Relaxed crystal structures

Ru2SiO6 (R-3), relaxed in r2SCAN:
{"group": "R-3", "cell": {"a": 5.026, "c": 14.139}, "sites": [["Ru", "6c", 0, 0, 0.3329], ["Si", "3a", 0, 0, 0], ["O", "18f", -0.001, 0.3006, 0.9318]]}

Ru2SiO6 (P42/mnm), relaxed in r2SCAN:
{"group": "P4_2/mnm", "cell": {"a": 4.404, "c": 8.904}, "sites": [["Si", "2a", 0, 0, 0], ["Ru", "4e", 0, 0, 0.3314], ["O", "4f", 0.2884, 0.2884, 0], ["O", "8j", 0.3119, 0.3119, 0.3465]]}

Ru2SiO6 (Pnma), relaxed in r2SCAN:
{"group": "Pbnm", "cell": {"a": 4.852, "b": 9.114, "c": 8.793}, "sites": [["Ru", "8d", 0.9003, 0.1439, 0.0754], ["Si", "4c", 0.4011, 0.9452, 0.25], ["O", "4c", 0.7955, 0.523, 0.25], ["O", "4c", 0.4389, 0.7637, 0.25], ["O", "8d", 0.2317, 0.9922, 0.0963], ["O", "8d", 0.5904, 0.2559, 0.0748]]}

Ru2SiO6 (P21), relaxed in r2SCAN:
{"group": "P2_1", "cell": {"a": 4.553, "b": 4.562, "c": 38.338, "beta": 90.24}, "sites": [["Si", "2a", 0.9197, 0.83, 0.0223], ["Si", "2a", 0.4214, 0.6766, 0.0672], ["Si", "2a", 0.5855, 0.1763, 0.1121], ["Si", "2a", 0.0831, 0.3579, 0.1572], ["O", "2a", 0.5786, 0.7809, 0.0315], ["O", "2a", 0.9874, 0.1679, 0.0135], ["O", "2a", 0.4935, 0.3398, 0.0763], ["O", "2a", 0.0796, 0.724, 0.0579], ["O", "2a", 0.9246, 0.2173, 0.1229], ["O", "2a", 0.5133, 0.8399, 0.103], ["O", "2a", 0.9648, 0.6875, 0.1616], ["O", "2a", 0.4229, 0.2814, 0.1476], ["Ru", "2a", 0.7443, 0.8627, 0.2], ["O", "2a", 0.0306, 0.1998, 0.1958], ["O", "2a", 0.4491, 0.6056, 0.2031], ["Ru", "2a", 0.2511, 0.3957, 0.2381], ["O", "2a", 0.9475, 0.7046, 0.2393], ["O", "2a", 0.5512, 0.0913, 0.2389], ["Ru", "2a", 0.742, 0.8961, 0.2794], ["O", "2a", 0.0468, 0.1968, 0.2786], ["O", "2a", 0.4426, 0.5852, 0.2786], ["Ru", "2a", 0.2426, 0.3931, 0.3191], ["O", "2a", 0.9415, 0.6973, 0.3194], ["O", "2a", 0.5464, 0.0893, 0.3193], ["Ru", "2a", 0.7452, 0.893, 0.3596], ["O", "2a", 0.0472, 0.1962, 0.3594], ["O", "2a", 0.4429, 0.5903, 0.3594], ["Ru", "2a", 0.2465, 0.3932, 0.3995], ["O", "2a", 0.9442, 0.6959, 0.3996], ["O", "2a", 0.5482, 0.0902, 0.3996], ["Ru", "2a", 0.7479, 0.8933, 0.4397], ["O", "2a", 0.0504, 0.1968, 0.4398], ["O", "2a", 0.445, 0.5899, 0.4398], ["Ru", "2a", 0.2493, 0.3932, 0.4799], ["O", "2a", 0.9463, 0.6968, 0.48], ["O", "2a", 0.5523, 0.0897, 0.48]]}

Ru2SiO6 (P21), relaxed in r2SCAN:
{"group": "P2_1", "cell": {"a": 5.387, "b": 4.648, "c": 31.659, "beta": 88.08}, "sites": [["Ru", "2a", 0.5757, 0.0043, 0.0401], ["Ru", "2a", 0.0763, 0.5042, 0.0399], ["O", "2a", 0.7701, 0.3135, 0.0637], ["O", "2a", 0.2694, 0.1951, 0.0637], ["O", "2a", 0.3822, 0.6948, 0.0162], ["O", "2a", 0.8821, 0.8141, 0.0163], ["Ru", "2a", 0.2263, 0.0043, 0.1199], ["Ru", "2a", 0.7284, 0.5042, 0.1199], ["O", "2a", 0.4219, 0.3132, 0.1437], ["O", "2a", 0.9203, 0.1938, 0.1441], ["O", "2a", 0.0339, 0.6943, 0.0962], ["O", "2a", 0.5338, 0.8132, 0.0962], ["Ru", "2a", 0.8744, 0.0042, 0.2005], ["Ru", "2a", 0.3794, 0.5088, 0.1991], ["O", "2a", 0.0676, 0.3265, 0.2224], ["O", "2a", 0.5735, 0.1999, 0.2254], ["O", "2a", 0.6851, 0.6962, 0.1761], ["O", "2a", 0.1831, 0.8155, 0.1758], ["Ru", "2a", 0.5202, 0.0002, 0.2808], ["Ru", "2a", 0.0377, 0.5018, 0.2783], ["O", "2a", 0.7597, 0.2679, 0.3102], ["O", "2a", 0.255, 0.2253, 0.2954], ["O", "2a", 0.3235, 0.7123, 0.2537], ["O", "2a", 0.8261, 0.8046, 0.2577], ["Si", "2a", 0.8566, 0.3245, 0.3578], ["Si", "2a", 0.2252, 0.8279, 0.367], ["Si", "2a", 0.5097, 0.5168, 0.432], ["Si", "2a", 0.8293, 0.8277, 0.4961], ["O", "2a", 0.4721, 0.8185, 0.3377], ["O", "2a", 0.0052, 0.6287, 0.3456], ["O", "2a", 0.0754, 0.1247, 0.3753], ["O", "2a", 0.6425, 0.3367, 0.394], ["O", "2a", 0.2869, 0.7059, 0.4134], ["O", "2a", 0.7184, 0.7179, 0.4524], ["O", "2a", 0.3875, 0.3043, 0.4673], ["O", "2a", 0.9259, 0.1535, 0.4903]]}

Ru2SiO6 (P-421m), relaxed in r2SCAN:
{"group": "P-42_1m", "cell": {"a": 4.41, "c": 35.678}, "sites": [["Si", "2c", 0, 0.5, 0.0181], ["Si", "2c", 0, 0.5, 0.945], ["Si", "2c", 0, 0.5, 0.0913], ["Si", "2c", 0, 0.5, 0.8716], ["Ru", "2c", 0, 0.5, 0.1696], ["Ru", "2c", 0, 0.5, 0.7879], ["Ru", "2c", 0, 0.5, 0.2575], ["Ru", "2c", 0, 0.5, 0.6989], ["Ru", "2c", 0, 0.5, 0.3455], ["Ru", "2c", 0, 0.5, 0.6106], ["Ru", "2c", 0, 0.5, 0.4337], ["Ru", "2c", 0, 0.5, 0.5221], ["O", "4e", 0.3138, 0.8138, 0.0184], ["O", "4e", 0.3137, 0.8137, 0.9454], ["O", "4e", 0.3122, 0.8122, 0.0917], ["O", "4e", 0.3026, 0.8026, 0.8735], ["O", "4e", 0.3144, 0.8144, 0.1665], ["O", "4e", 0.3061, 0.8061, 0.787], ["O", "4e", 0.3065, 0.8065, 0.2566], ["O", "4e", 0.3059, 0.8059, 0.6988], ["O", "4e", 0.3061, 0.8061, 0.3453], ["O", "4e", 0.3063, 0.8063, 0.6104], ["O", "4e", 0.3066, 0.8066, 0.4338], ["O", "4e", 0.3064, 0.8064, 0.522]]}
